Relaxed structures from a DFT study of Pt on S's site in free-standing monolayer 2H-MoS2

They can include metastable forms and reference structures, such as a clean host or a free molecule. Learned potentials proposed many of the starting structures, and made any amorphous part.

A slab (Mo36PtS71, charge -2, net moment 2 μB), relaxed in r2SCAN+rVV10:
108
Lattice="19.0338 0 0 -9.5169 16.4837 0 0 0 19" pbc="T T F"
S 3.198 1.824 7.845
S 15.838 1.825 7.845
S -1.591 4.603 7.845
S 1.593 4.603 7.845
S -7.912 15.551 7.845
S 7.913 15.55 7.845
S 0.001 1.832 7.897
S 6.356 1.827 7.877
S 9.518 1.829 7.884
S 12.68 1.827 7.877
S 4.762 4.58 7.881
S 7.933 4.578 7.886
S 11.102 4.578 7.886
S 14.274 4.58 7.881
S -3.172 7.337 7.877
S 0.001 7.341 7.872
S 3.174 7.337 7.877
S 6.346 7.328 7.886
S 9.518 7.326 7.889
S 12.69 7.328 7.886
S -4.756 10.074 7.884
S -1.584 10.08 7.881
S 1.586 10.08 7.881
S 4.757 10.074 7.884
S 7.93 10.073 7.886
S 11.105 10.073 7.886
S -6.335 12.814 7.877
S -3.165 12.818 7.881
S 0.001 12.821 7.882
S 3.167 12.818 7.881
S 6.336 12.814 7.877
S 9.518 12.818 7.881
S -4.745 15.56 7.872
S -1.58 15.564 7.881
S 1.582 15.564 7.881
S 4.746 15.56 7.873
Mo 4.766 2.735 9.424
Mo 7.933 2.745 9.438
Mo 11.103 2.745 9.438
Mo 14.27 2.735 9.424
Mo 1.645 2.78 9.383
Mo 17.391 2.78 9.383
Mo -3.164 5.506 9.424
Mo 0.001 5.503 9.418
Mo 3.166 5.506 9.424
Mo 6.344 5.494 9.435
Mo 9.518 5.494 9.442
Mo 12.692 5.494 9.435
Mo -4.756 8.244 9.438
Mo -1.583 8.25 9.431
Mo 1.585 8.25 9.432
Mo 4.758 8.244 9.438
Mo 7.931 8.242 9.442
Mo 11.104 8.242 9.442
Mo -6.341 10.989 9.438
Mo -3.168 10.991 9.438
Mo 0.001 10.992 9.437
Mo 3.17 10.991 9.438
Mo 6.342 10.989 9.438
Mo 9.518 10.991 9.435
Mo -7.917 13.737 9.424
Mo -4.749 13.734 9.432
Mo -1.583 13.735 9.437
Mo 1.584 13.735 9.437
Mo 4.751 13.734 9.432
Mo 7.918 13.737 9.424
Mo 9.517 16.418 9.383
Mo -6.336 16.48 9.418
Mo -3.165 16.478 9.431
Mo 0.001 16.48 9.438
Mo 3.167 16.478 9.432
Mo 6.338 16.479 9.419
S 3.148 1.827 10.968
S 6.343 1.825 10.988
S 9.518 1.828 10.992
S 12.693 1.825 10.988
S 15.888 1.827 10.968
S -1.569 4.558 10.968
S 1.571 4.558 10.968
S 4.748 4.572 10.975
S 7.928 4.577 10.992
S 11.108 4.577 10.992
S 14.288 4.572 10.976
S -3.165 7.327 10.988
S 0.001 7.326 10.979
S 3.167 7.327 10.988
S 6.342 7.323 10.992
S 9.518 7.326 10.995
S 12.694 7.324 10.992
S -4.755 10.075 10.992
S -1.584 10.074 10.991
S 1.586 10.074 10.991
S 4.756 10.075 10.992
S 7.932 10.078 10.992
S 11.103 10.078 10.992
S -6.34 12.826 10.988
S -3.17 12.821 10.991
S 0.001 12.82 10.992
S 3.171 12.821 10.991
S 6.341 12.826 10.988
S 9.518 12.834 10.976
S -7.94 15.593 10.968
S -4.757 15.568 10.979
S -1.585 15.566 10.991
S 1.586 15.566 10.991
S 4.759 15.568 10.98
S 7.941 15.592 10.968
Pt 0.002 1.832 11.155

A slab (Mo36PtS71, charge -2), relaxed in r2SCAN+rVV10:
108
Lattice="19.0338 0 0 -9.5169 16.4837 0 0 0 19" pbc="T T F"
S 3.208 1.831 7.84
S 15.826 1.826 7.834
S 7.915 15.552 7.84
S 0 1.836 7.897
S 6.361 1.829 7.875
S 9.517 1.828 7.882
S 12.672 1.821 7.873
S -1.583 4.586 7.857
S 1.598 4.598 7.851
S 4.772 4.583 7.879
S 7.941 4.581 7.886
S 11.105 4.58 7.889
S 14.272 4.573 7.886
S -3.174 7.323 7.888
S 0 7.335 7.874
S 3.18 7.332 7.881
S 6.352 7.335 7.888
S 9.522 7.332 7.894
S 12.69 7.328 7.895
S -4.76 10.073 7.895
S -1.589 10.073 7.888
S 1.584 10.076 7.886
S 4.758 10.074 7.887
S 7.935 10.081 7.893
S 11.103 10.08 7.897
S -6.345 12.823 7.888
S -3.173 12.817 7.887
S -0.005 12.814 7.884
S 3.165 12.815 7.881
S 6.332 12.817 7.879
S 9.514 12.827 7.89
S -7.923 15.568 7.853
S -4.747 15.561 7.871
S -1.582 15.56 7.882
S 1.577 15.559 7.879
S 4.741 15.557 7.868
Mo 3.188 0.014 9.417
Mo 15.854 0.002 9.413
Mo 4.773 2.735 9.42
Mo 7.937 2.745 9.438
Mo 11.1 2.741 9.438
Mo 14.259 2.721 9.421
Mo 17.374 2.74 9.386
Mo 1.654 2.765 9.373
Mo -3.165 5.484 9.434
Mo 0.014 5.503 9.421
Mo 3.173 5.497 9.425
Mo 6.354 5.499 9.434
Mo 9.522 5.497 9.444
Mo 12.693 5.491 9.44
Mo -4.757 8.238 9.446
Mo -1.579 8.241 9.438
Mo 1.583 8.242 9.434
Mo 4.762 8.245 9.441
Mo 7.935 8.249 9.446
Mo 11.106 8.247 9.45
Mo -6.346 10.996 9.447
Mo -3.171 10.991 9.445
Mo -0.003 10.986 9.44
Mo 3.171 10.992 9.439
Mo 6.341 10.993 9.442
Mo 9.517 11.003 9.445
Mo -4.753 13.741 9.437
Mo -1.588 13.731 9.439
Mo 1.58 13.73 9.436
Mo 4.748 13.733 9.431
Mo 7.91 13.742 9.428
Mo -7.931 13.751 9.436
Mo 9.491 16.439 9.395
Mo -3.168 16.481 9.43
Mo 0.001 16.481 9.436
Mo 3.162 16.478 9.429
S 3.154 1.838 10.966
S 6.348 1.828 10.988
S 9.516 1.825 10.992
S 12.686 1.82 10.99
S 15.879 1.814 10.979
S -1.562 4.537 10.96
S 1.583 4.545 10.957
S 4.759 4.57 10.974
S 7.933 4.578 10.992
S 11.108 4.575 10.994
S 14.282 4.555 10.98
S -3.163 7.315 10.991
S 0.003 7.319 10.985
S 3.171 7.323 10.988
S 6.346 7.326 10.994
S 9.519 7.328 11
S 12.694 7.321 10.999
S -4.758 10.073 10.999
S -1.585 10.069 10.995
S 1.586 10.07 10.992
S 4.755 10.074 10.995
S 7.931 10.084 10.998
S 11.101 10.084 11.001
S -6.345 12.838 10.993
S -3.173 12.823 10.995
S -0.003 12.817 10.993
S 3.169 12.821 10.991
S 6.336 12.83 10.991
S 9.507 12.844 10.986
S -7.944 15.618 10.969
S -4.76 15.573 10.982
S -1.587 15.567 10.989
S 1.584 15.564 10.989
S 4.754 15.567 10.976
S 7.926 15.605 10.98
Pt -0.015 1.822 11.166

A slab (Mo36PtS71, charge -2), relaxed in HSE06:
108
Lattice="18.902 0 0 -9.451 16.3696 0 0 0 19" pbc="T T F"
S 3.201 1.812 7.821
S 15.703 1.815 7.824
S -7.865 15.459 7.838
S 7.871 15.465 7.843
S 0.001 1.84 7.89
S 6.325 1.808 7.86
S 9.451 1.814 7.869
S 12.579 1.811 7.859
S 4.734 4.544 7.873
S 7.879 4.548 7.876
S 11.019 4.549 7.874
S 14.163 4.549 7.868
S -1.58 4.563 7.851
S 1.573 4.556 7.855
S -3.157 7.277 7.873
S 0 7.283 7.866
S 3.155 7.273 7.877
S 6.303 7.281 7.882
S 9.449 7.284 7.883
S 12.596 7.284 7.879
S -4.727 10.006 7.879
S -1.574 10.004 7.876
S 1.577 10.003 7.877
S 4.728 10.005 7.882
S 7.878 10.014 7.885
S 11.023 10.014 7.884
S -6.294 12.735 7.873
S -3.144 12.725 7.871
S 0.003 12.723 7.872
S 3.148 12.726 7.873
S 6.299 12.737 7.876
S 9.452 12.745 7.882
S -4.705 15.449 7.857
S -1.565 15.449 7.866
S 1.569 15.449 7.867
S 4.71 15.452 7.859
Mo 3.169 0.006 9.396
Mo 15.734 0.011 9.397
Mo 1.671 2.713 9.363
Mo 4.753 2.7 9.401
Mo 7.884 2.722 9.418
Mo 11.019 2.723 9.417
Mo 14.15 2.707 9.399
Mo 17.237 2.727 9.357
Mo 3.149 5.448 9.414
Mo -0.006 5.469 9.408
Mo 6.304 5.457 9.419
Mo 9.449 5.46 9.424
Mo 12.594 5.46 9.416
Mo 15.747 5.454 9.409
Mo -4.728 8.187 9.424
Mo -1.571 8.186 9.418
Mo 1.57 8.185 9.419
Mo 4.727 8.185 9.426
Mo 7.876 8.193 9.43
Mo 11.025 8.194 9.428
Mo -6.299 10.921 9.425
Mo -3.148 10.915 9.422
Mo 0.002 10.91 9.422
Mo 3.15 10.915 9.425
Mo 6.301 10.922 9.427
Mo 9.452 10.929 9.428
Mo -4.713 13.64 9.414
Mo -1.57 13.634 9.417
Mo 1.574 13.634 9.418
Mo 4.717 13.643 9.416
Mo -7.863 13.656 9.415
Mo 7.871 13.659 9.418
Mo 9.462 16.346 9.384
Mo -3.135 16.364 9.409
Mo 0.001 16.364 9.416
Mo 3.139 16.365 9.409
S -1.574 4.505 10.928
S 1.563 4.501 10.928
S 4.727 4.525 10.949
S 14.172 4.531 10.947
S 7.881 15.516 10.948
S 3.149 1.803 10.958
S 6.311 1.806 10.964
S 9.452 1.81 10.965
S 12.593 1.81 10.962
S 15.756 1.814 10.952
S 7.875 4.544 10.966
S 11.025 4.545 10.964
S -3.147 7.269 10.963
S -0.001 7.271 10.962
S 3.145 7.266 10.965
S 6.299 7.273 10.971
S 9.451 7.279 10.973
S 12.601 7.275 10.969
S -4.724 10.006 10.97
S -1.574 10 10.967
S 1.575 10 10.969
S 4.726 10.005 10.972
S 7.877 10.016 10.974
S 11.026 10.016 10.973
S -6.294 12.748 10.965
S -3.146 12.732 10.966
S 0.002 12.727 10.967
S 3.149 12.733 10.968
S 6.299 12.75 10.966
S 9.454 12.76 10.963
S -7.872 15.512 10.952
S -4.717 15.459 10.951
S -1.571 15.454 10.962
S 1.574 15.456 10.962
S 4.722 15.463 10.952
Pt 0.009 1.814 11.179

A slab (Mo36PtS71, charge -2, net moment 2 μB), relaxed in HSE06:
108
Lattice="18.902 0 0 -9.451 16.3696 0 0 0 19" pbc="T T F"
S 3.18 1.808 7.834
S 15.723 1.808 7.833
S -1.579 4.577 7.834
S 1.581 4.577 7.834
S -7.852 15.442 7.834
S 7.852 15.441 7.833
S 0.002 1.82 7.882
S 6.314 1.812 7.863
S 9.452 1.815 7.871
S 12.589 1.812 7.863
S 4.729 4.549 7.867
S 7.878 4.546 7.872
S 11.025 4.546 7.872
S 14.175 4.549 7.866
S -3.15 7.29 7.863
S 0.001 7.293 7.862
S 3.151 7.29 7.863
S 6.301 7.278 7.872
S 9.452 7.276 7.874
S 12.602 7.278 7.872
S -4.722 10.006 7.871
S -1.573 10.012 7.869
S 1.574 10.012 7.869
S 4.723 10.006 7.871
S 7.874 10.003 7.872
S 11.029 10.003 7.872
S -6.288 12.725 7.863
S -3.142 12.729 7.869
S 0.001 12.732 7.871
S 3.143 12.729 7.869
S 6.289 12.725 7.863
S 9.452 12.729 7.866
S -4.71 15.452 7.862
S -1.568 15.455 7.869
S 1.569 15.455 7.869
S 4.711 15.451 7.862
Mo 4.737 2.716 9.402
Mo 7.879 2.725 9.417
Mo 11.025 2.725 9.417
Mo 14.167 2.716 9.401
Mo 1.638 2.764 9.361
Mo 17.267 2.761 9.36
Mo -3.144 5.472 9.401
Mo 0.001 5.47 9.4
Mo 3.145 5.472 9.402
Mo 6.301 5.457 9.413
Mo 9.452 5.456 9.419
Mo 12.602 5.457 9.413
Mo -4.723 8.188 9.417
Mo -1.574 8.196 9.412
Mo 1.575 8.197 9.412
Mo 4.724 8.189 9.417
Mo 7.876 8.186 9.419
Mo 11.028 8.185 9.419
Mo -6.296 10.913 9.417
Mo -3.146 10.916 9.418
Mo 0.001 10.917 9.418
Mo 3.147 10.916 9.418
Mo 6.297 10.913 9.417
Mo 9.452 10.913 9.413
Mo -7.859 13.639 9.401
Mo -4.715 13.637 9.412
Mo -1.571 13.64 9.418
Mo 1.572 13.639 9.418
Mo 4.715 13.636 9.412
Mo 7.86 13.639 9.401
Mo 9.449 16.301 9.36
Mo -6.288 16.364 9.401
Mo -3.14 16.363 9.412
Mo 0 16.365 9.418
Mo 3.141 16.363 9.412
Mo 6.289 16.362 9.4
S 3.13 1.817 10.94
S 15.773 1.817 10.94
S -1.562 4.528 10.938
S 1.564 4.53 10.94
S 4.716 4.541 10.945
S 14.188 4.541 10.944
S 9.452 12.745 10.945
S -7.886 15.481 10.938
S 7.885 15.479 10.94
S 6.3 1.813 10.96
S 9.452 1.816 10.964
S 12.604 1.813 10.959
S 7.873 4.546 10.962
S 11.031 4.545 10.962
S -3.144 7.277 10.959
S 0.001 7.28 10.953
S 3.145 7.277 10.96
S 6.298 7.273 10.962
S 9.452 7.276 10.965
S 12.605 7.273 10.962
S -4.722 10.005 10.964
S -1.573 10.006 10.965
S 1.574 10.006 10.965
S 4.723 10.006 10.964
S 7.877 10.008 10.962
S 11.026 10.008 10.962
S -6.296 12.737 10.959
S -3.147 12.732 10.965
S 0.001 12.732 10.967
S 3.148 12.732 10.965
S 6.297 12.736 10.959
S -4.721 15.458 10.953
S -1.573 15.458 10.965
S 1.574 15.458 10.965
S 4.722 15.458 10.953
Pt 0.001 1.819 11.167

A slab (Mo36PtS71, charge +1, net moment 1 μB), relaxed in rev-vdW-DF2:
108
Lattice="19.0201 0 0 -9.5101 16.4719 0 0 0 19" pbc="T T F"
S 0 1.831 7.83
S 3.181 1.837 7.791
S 6.345 1.831 7.815
S 9.51 1.832 7.819
S 12.675 1.83 7.816
S 15.839 1.837 7.792
S -1.595 4.576 7.794
S 1.595 4.576 7.794
S 4.76 4.58 7.817
S 7.929 4.577 7.821
S 11.092 4.577 7.822
S 14.26 4.58 7.818
S -3.177 7.324 7.818
S 0 7.328 7.813
S 3.177 7.324 7.817
S 6.342 7.322 7.823
S 9.51 7.323 7.824
S 12.679 7.322 7.823
S -4.757 10.068 7.822
S -1.585 10.067 7.818
S 1.585 10.067 7.818
S 4.757 10.068 7.822
S 7.927 10.064 7.824
S 11.093 10.064 7.824
S -6.339 12.805 7.818
S -3.171 12.808 7.818
S 0 12.812 7.819
S 3.171 12.808 7.818
S 6.339 12.805 7.818
S 9.51 12.807 7.82
S -7.932 15.543 7.793
S 7.932 15.543 7.793
S -4.752 15.554 7.812
S -1.582 15.555 7.816
S 1.582 15.555 7.817
S 4.752 15.554 7.812
Mo 3.156 0.003 9.366
Mo 6.343 -0.001 9.381
Mo 9.51 0.002 9.386
Mo 12.677 -0.001 9.382
Mo 15.864 0.003 9.366
Mo 1.61 2.747 9.35
Mo 4.758 2.749 9.379
Mo 7.923 2.744 9.387
Mo 11.097 2.744 9.387
Mo 14.262 2.749 9.38
Mo 17.41 2.747 9.351
Mo -3.165 5.488 9.38
Mo 0 5.487 9.367
Mo 3.165 5.488 9.38
Mo 6.344 5.49 9.389
Mo 9.51 5.494 9.391
Mo 12.676 5.49 9.389
Mo -4.756 8.239 9.389
Mo -1.59 8.232 9.384
Mo 1.59 8.232 9.384
Mo 4.756 8.24 9.389
Mo 7.923 8.235 9.392
Mo 11.097 8.235 9.392
Mo -3.168 10.979 9.388
Mo 0 10.983 9.386
Mo 3.168 10.979 9.388
Mo 6.343 10.98 9.391
Mo 9.51 10.983 9.391
Mo 12.677 10.98 9.391
Mo -7.921 13.724 9.383
Mo -4.757 13.728 9.384
Mo -1.588 13.725 9.386
Mo 1.588 13.725 9.386
Mo 4.757 13.728 9.384
Mo 7.921 13.724 9.383
Mo 9.51 16.461 9.35
S 3.149 1.827 10.931
S 15.871 1.827 10.931
S -1.566 4.549 10.932
S 1.566 4.549 10.931
S 0 7.313 10.942
S -7.94 15.582 10.931
S -4.764 15.563 10.94
S 4.764 15.563 10.941
S 7.94 15.583 10.931
S 6.336 1.829 10.951
S 9.51 1.83 10.955
S 12.684 1.829 10.952
S 4.754 4.575 10.951
S 7.926 4.574 10.958
S 11.094 4.574 10.958
S 14.266 4.576 10.952
S -3.17 7.316 10.953
S 3.17 7.316 10.952
S 6.339 7.319 10.959
S 9.51 7.322 10.961
S 12.681 7.32 10.959
S -4.755 10.068 10.958
S -1.584 10.063 10.954
S 1.584 10.063 10.954
S 4.755 10.068 10.958
S 7.926 10.066 10.96
S 11.094 10.066 10.96
S -6.34 12.814 10.954
S -3.173 12.812 10.953
S 0 12.813 10.953
S 3.172 12.812 10.954
S 6.34 12.814 10.955
S 9.51 12.815 10.954
S -1.586 15.557 10.952
S 1.586 15.557 10.953
Pt 0 1.845 11.209

A slab (Mo36PtS71), relaxed in rev-vdW-DF2:
108
Lattice="19.0201 0 0 -9.5101 16.4719 0 0 0 19" pbc="T T F"
S 0 1.83 7.823
S 3.175 1.84 7.786
S 6.343 1.832 7.814
S 9.51 1.831 7.818
S 12.678 1.832 7.813
S 15.846 1.841 7.786
S -1.597 4.575 7.786
S 1.595 4.575 7.786
S 4.757 4.577 7.814
S 7.926 4.576 7.82
S 11.094 4.576 7.819
S 14.262 4.577 7.814
S -3.173 7.323 7.813
S 0 7.322 7.81
S 3.173 7.322 7.814
S 6.341 7.321 7.819
S 9.51 7.321 7.821
S 12.679 7.321 7.819
S -4.756 10.066 7.818
S -1.586 10.067 7.815
S 1.586 10.067 7.815
S 4.756 10.066 7.818
S 7.925 10.065 7.819
S 11.095 10.065 7.819
S -6.34 12.808 7.814
S -3.17 12.811 7.816
S 0 12.812 7.816
S 3.17 12.811 7.815
S 6.34 12.808 7.813
S 9.51 12.808 7.814
S -7.931 15.547 7.786
S 7.932 15.548 7.786
S -4.755 15.557 7.81
S -1.585 15.557 7.815
S 1.584 15.557 7.815
S 4.755 15.557 7.81
Mo 1.601 2.755 9.348
Mo 17.42 2.755 9.349
Mo 9.51 16.454 9.348
Mo 3.157 0.008 9.364
Mo 6.338 0.002 9.381
Mo 9.51 0 9.384
Mo 12.682 0.002 9.38
Mo 15.864 0.008 9.363
Mo 4.754 2.744 9.378
Mo 7.924 2.745 9.386
Mo 11.096 2.745 9.386
Mo 14.267 2.744 9.377
Mo -3.169 5.491 9.377
Mo -0.001 5.476 9.364
Mo 3.168 5.49 9.378
Mo 6.34 5.491 9.386
Mo 9.51 5.49 9.388
Mo 12.68 5.49 9.386
Mo -4.754 8.235 9.386
Mo -1.586 8.233 9.38
Mo 1.585 8.234 9.381
Mo 4.754 8.235 9.386
Mo 7.925 8.236 9.388
Mo 11.095 8.236 9.388
Mo -6.34 10.982 9.386
Mo -3.17 10.981 9.385
Mo 0 10.98 9.383
Mo 3.17 10.982 9.384
Mo 6.34 10.982 9.386
Mo 9.51 10.981 9.386
Mo -7.925 13.728 9.378
Mo -4.758 13.727 9.381
Mo -1.586 13.727 9.383
Mo 1.586 13.727 9.383
Mo 4.758 13.727 9.38
Mo 7.925 13.728 9.377
S 3.137 1.83 10.93
S 12.687 1.83 10.95
S 15.883 1.83 10.93
S -1.569 4.548 10.93
S 1.567 4.547 10.93
S 4.751 4.574 10.949
S 14.269 4.574 10.948
S 0 7.307 10.94
S 6.343 12.818 10.95
S 9.51 12.815 10.949
S -7.941 15.586 10.93
S -4.767 15.564 10.94
S 4.768 15.564 10.94
S 7.941 15.586 10.93
S 6.334 1.83 10.95
S 9.51 1.829 10.953
S 7.924 4.574 10.955
S 11.096 4.574 10.955
S -3.167 7.316 10.95
S 3.166 7.316 10.95
S 6.338 7.32 10.955
S 9.51 7.321 10.956
S 12.682 7.32 10.955
S -4.754 10.067 10.953
S -1.584 10.063 10.95
S 1.584 10.063 10.95
S 4.754 10.067 10.953
S 7.925 10.068 10.955
S 11.095 10.068 10.955
S -6.343 12.817 10.95
S -3.172 12.814 10.95
S 0 12.812 10.95
S 3.173 12.814 10.95
S -1.588 15.558 10.95
S 1.588 15.558 10.95
Pt 0.001 1.831 11.214

A slab (Mo36PtS71, charge -1, net moment 1 μB), relaxed in rev-vdW-DF2:
108
Lattice="19.0201 0 0 -9.5101 16.4719 0 0 0 19" pbc="T T F"
S 0 1.839 7.85
S 3.198 1.83 7.797
S 6.354 1.825 7.829
S 9.51 1.827 7.836
S 12.667 1.826 7.828
S 15.822 1.83 7.796
S -1.593 4.583 7.809
S 1.592 4.581 7.81
S 4.762 4.577 7.834
S 7.927 4.577 7.84
S 11.091 4.577 7.839
S 14.257 4.578 7.832
S -3.174 7.324 7.836
S 0.001 7.323 7.832
S 3.174 7.322 7.838
S 6.342 7.325 7.844
S 9.51 7.326 7.846
S 12.678 7.326 7.843
S -4.756 10.068 7.843
S -1.585 10.066 7.84
S 1.586 10.066 7.84
S 4.756 10.067 7.845
S 7.926 10.072 7.847
S 11.094 10.072 7.846
S -6.337 12.812 7.838
S -3.167 12.808 7.838
S 0.001 12.807 7.839
S 3.168 12.808 7.838
S 6.339 12.813 7.839
S 9.511 12.817 7.843
S -7.925 15.553 7.811
S -4.746 15.551 7.828
S -1.58 15.551 7.835
S 1.581 15.551 7.834
S 4.747 15.551 7.828
S 7.926 15.554 7.812
Mo 3.174 0.007 9.386
Mo 15.846 0.008 9.386
Mo 1.641 2.743 9.356
Mo 4.768 2.734 9.39
Mo 7.928 2.742 9.404
Mo 11.092 2.743 9.404
Mo 14.252 2.735 9.388
Mo 17.379 2.747 9.353
Mo -3.171 5.489 9.394
Mo -0.001 5.486 9.389
Mo 3.17 5.488 9.397
Mo 6.342 5.491 9.405
Mo 9.51 5.492 9.409
Mo 12.677 5.492 9.403
Mo -4.755 8.237 9.409
Mo -1.583 8.235 9.403
Mo 1.583 8.235 9.404
Mo 4.755 8.236 9.41
Mo 7.925 8.241 9.413
Mo 11.095 8.241 9.412
Mo -6.339 10.986 9.411
Mo -3.168 10.982 9.408
Mo 0 10.979 9.407
Mo 3.169 10.982 9.409
Mo 6.34 10.986 9.412
Mo 9.51 10.99 9.412
Mo -7.919 13.735 9.402
Mo -4.75 13.727 9.403
Mo -1.583 13.723 9.405
Mo 1.584 13.723 9.405
Mo 4.751 13.727 9.403
Mo 7.921 13.736 9.403
Mo -3.164 16.47 9.399
Mo 0 16.469 9.403
Mo 3.165 16.47 9.398
Mo 9.513 16.454 9.377
S -1.575 4.536 10.941
S 1.572 4.535 10.943
S 3.154 1.824 10.958
S 6.341 1.825 10.969
S 9.511 1.826 10.972
S 12.68 1.826 10.968
S 15.866 1.827 10.955
S 4.754 4.565 10.962
S 7.924 4.573 10.973
S 11.096 4.573 10.972
S 14.267 4.566 10.96
S -3.165 7.313 10.97
S 0 7.309 10.965
S 3.165 7.313 10.971
S 6.339 7.319 10.976
S 9.51 7.322 10.978
S 12.682 7.319 10.975
S -4.753 10.067 10.976
S -1.584 10.062 10.974
S 1.585 10.062 10.974
S 4.754 10.067 10.977
S 7.925 10.073 10.979
S 11.096 10.073 10.979
S -6.338 12.823 10.974
S -3.168 12.812 10.974
S 0 12.809 10.973
S 3.169 12.813 10.974
S 6.339 12.824 10.974
S 9.511 12.828 10.972
S -7.93 15.596 10.958
S -4.756 15.56 10.961
S -1.585 15.555 10.97
S 1.586 15.555 10.97
S 4.757 15.561 10.961
S 7.933 15.597 10.957
Pt 0.003 1.832 11.204

A slab (Mo36PtS71, charge -2, net moment 2 μB), relaxed in rev-vdW-DF2:
108
Lattice="19.0201 0 0 -9.5101 16.4719 0 0 0 19" pbc="T T F"
S 3.191 1.825 7.818
S 6.348 1.826 7.847
S 12.672 1.826 7.848
S 15.83 1.825 7.818
S -1.59 4.595 7.819
S 1.591 4.595 7.818
S -3.17 7.33 7.847
S 0 7.334 7.841
S 3.171 7.33 7.847
S -6.333 12.807 7.848
S 6.332 12.807 7.848
S -7.911 15.543 7.819
S 7.91 15.542 7.818
S -4.743 15.55 7.841
S 4.743 15.55 7.841
S 0.001 1.83 7.872
S 9.51 1.828 7.854
S 4.757 4.576 7.851
S 7.926 4.575 7.857
S 11.094 4.575 7.857
S 14.264 4.576 7.851
S 6.34 7.322 7.857
S 9.51 7.321 7.859
S 12.68 7.322 7.857
S -4.753 10.067 7.854
S -1.584 10.072 7.851
S 1.584 10.072 7.851
S 4.753 10.067 7.854
S 7.924 10.066 7.857
S 11.096 10.066 7.857
S -3.164 12.809 7.851
S 0 12.811 7.852
S 3.165 12.809 7.851
S 9.51 12.81 7.851
S -1.58 15.553 7.851
S 1.58 15.553 7.851
Mo 4.76 2.734 9.407
Mo 7.927 2.743 9.42
Mo 11.094 2.743 9.42
Mo 14.261 2.734 9.407
Mo 1.637 2.775 9.371
Mo 17.385 2.774 9.372
Mo -3.162 5.5 9.407
Mo 0 5.498 9.401
Mo 3.163 5.5 9.407
Mo 6.338 5.489 9.417
Mo 9.51 5.489 9.424
Mo 12.683 5.489 9.418
Mo -4.753 8.239 9.42
Mo -1.581 8.243 9.413
Mo 1.582 8.243 9.413
Mo 4.753 8.239 9.42
Mo 7.924 8.237 9.424
Mo 11.096 8.237 9.424
Mo -6.337 10.982 9.42
Mo -3.167 10.983 9.419
Mo 0 10.983 9.418
Mo 3.167 10.983 9.42
Mo 6.337 10.982 9.42
Mo 9.51 10.984 9.418
Mo -7.913 13.729 9.407
Mo -4.747 13.726 9.413
Mo -1.583 13.726 9.418
Mo 1.583 13.726 9.418
Mo 4.747 13.726 9.414
Mo 7.913 13.728 9.407
Mo 9.509 16.414 9.372
Mo -6.333 16.468 9.401
Mo -3.165 16.465 9.413
Mo 0 16.468 9.42
Mo 3.166 16.465 9.414
Mo 6.333 16.468 9.402
S 3.143 1.825 10.965
S 6.337 1.823 10.982
S 9.51 1.827 10.987
S 12.684 1.824 10.982
S 15.877 1.825 10.966
S -1.567 4.554 10.965
S 1.567 4.554 10.965
S 4.743 4.569 10.971
S 7.921 4.574 10.986
S 11.1 4.574 10.986
S 14.277 4.569 10.971
S -3.162 7.321 10.982
S 0 7.321 10.975
S 3.163 7.321 10.982
S 6.336 7.318 10.986
S 9.51 7.321 10.99
S 12.684 7.318 10.986
S -4.752 10.068 10.986
S -1.584 10.067 10.985
S 1.584 10.067 10.985
S 4.752 10.068 10.987
S 7.925 10.071 10.986
S 11.095 10.071 10.986
S -6.336 12.818 10.982
S -3.169 12.812 10.985
S 0 12.811 10.985
S 3.169 12.812 10.985
S 6.336 12.818 10.982
S 9.51 12.825 10.971
S -7.935 15.584 10.965
S -4.755 15.557 10.975
S -1.585 15.555 10.985
S 1.585 15.555 10.985
S 4.755 15.557 10.975
S 7.934 15.583 10.966
Pt 0.001 1.831 11.182
